Relaxed structures from a DFT study of a free-standing (111) film of 3 cation layers cut from brookite (Pbca) TiO2; indexed on a 9.2 × 5.4 × 5.1 Å cell, bare

They can include metastable forms, forms that only their symmetry keeps from distorting, and reference structures, such as a clean host or a free molecule. Many lattices were held, and may come from another functional. Learned potentials proposed many of the starting structures, and made any amorphous part.

A film (48 O and 24 Ti atoms), relaxed in r2SCAN+rVV10:
72
Lattice="7.4735 0 0 -3.5117 9.8966 0 0 0 24.9" pbc="T T F"
O 5.015 3.324 6.986
O 2.961 1.566 7.773
O 2.232 4.358 7.775
O 4.864 6.686 7.872
Ti -1.005 2.997 8.016
Ti 3.62 3.204 8.235
O -2.23 9.365 8.299
O -0.49 4.667 8.519
O 2.276 7.147 8.571
O 0.293 1.848 8.705
Ti 4.04 8.092 8.739
Ti 1.285 5.548 8.755
Ti 1.996 0.914 9.147
O -0.113 7.013 9.075
O 5.352 2.341 9.249
Ti -1.793 5.971 9.29
O 2.642 9.499 9.289
O 4.283 4.671 9.645
Ti 1.062 8.357 9.597
O 2.739 2.645 10.026
O -0.076 9.769 10.112
Ti 6.555 1.184 10.227
O 4.752 7.413 10.244
O 1.482 5.033 10.476
O 0.763 0.584 10.921
Ti 3.21 4.05 11.074
O -0.524 2.932 11.338
O -1.173 5.698 11.293
O 1.429 7.968 11.287
O 5.437 0.891 11.718
Ti 0.224 4.518 11.95
O 3.462 5.947 12.109
Ti 0.352 9.692 12.082
Ti -2.255 6.952 12.211
O 4.344 3.295 12.341
O -1.149 8.484 12.265
O 1.87 3.676 12.559
O 3.852 8.384 12.636
Ti 0.996 0.019 12.69
O 2.753 1.024 12.792
Ti 2.351 7.176 12.818
Ti 5.991 2.452 12.95
O 0.778 6.08 13.182
O -0.086 1.273 13.608
O -0.734 4.039 13.562
O 1.275 8.9 13.613
Ti 3.004 2.921 13.826
O -2.022 6.386 13.979
O 4.733 1.938 14.425
Ti -0.34 5.788 14.673
O -2.049 9.455 14.656
O 2.779 7.098 14.789
O 3.476 4.327 14.874
O 1.931 2.3 15.255
Ti 1.641 8.511 15.303
Ti 0.535 1 15.61
O 0.062 7.369 15.612
O 0.863 4.63 15.651
Ti 4.219 6.058 15.753
O 2.816 9.855 15.826
Ti 4.93 1.423 16.146
O -1.552 5.123 16.195
Ti -1.337 8.776 16.161
O 0.428 9.721 16.329
O -0.769 2.304 16.38
O -2.54 7.503 16.601
Ti 2.595 3.767 16.665
Ti -0.254 3.974 16.884
O 1.351 0.285 17.028
O 3.983 2.613 17.125
O 3.255 5.405 17.128
O 1.2 3.648 17.914
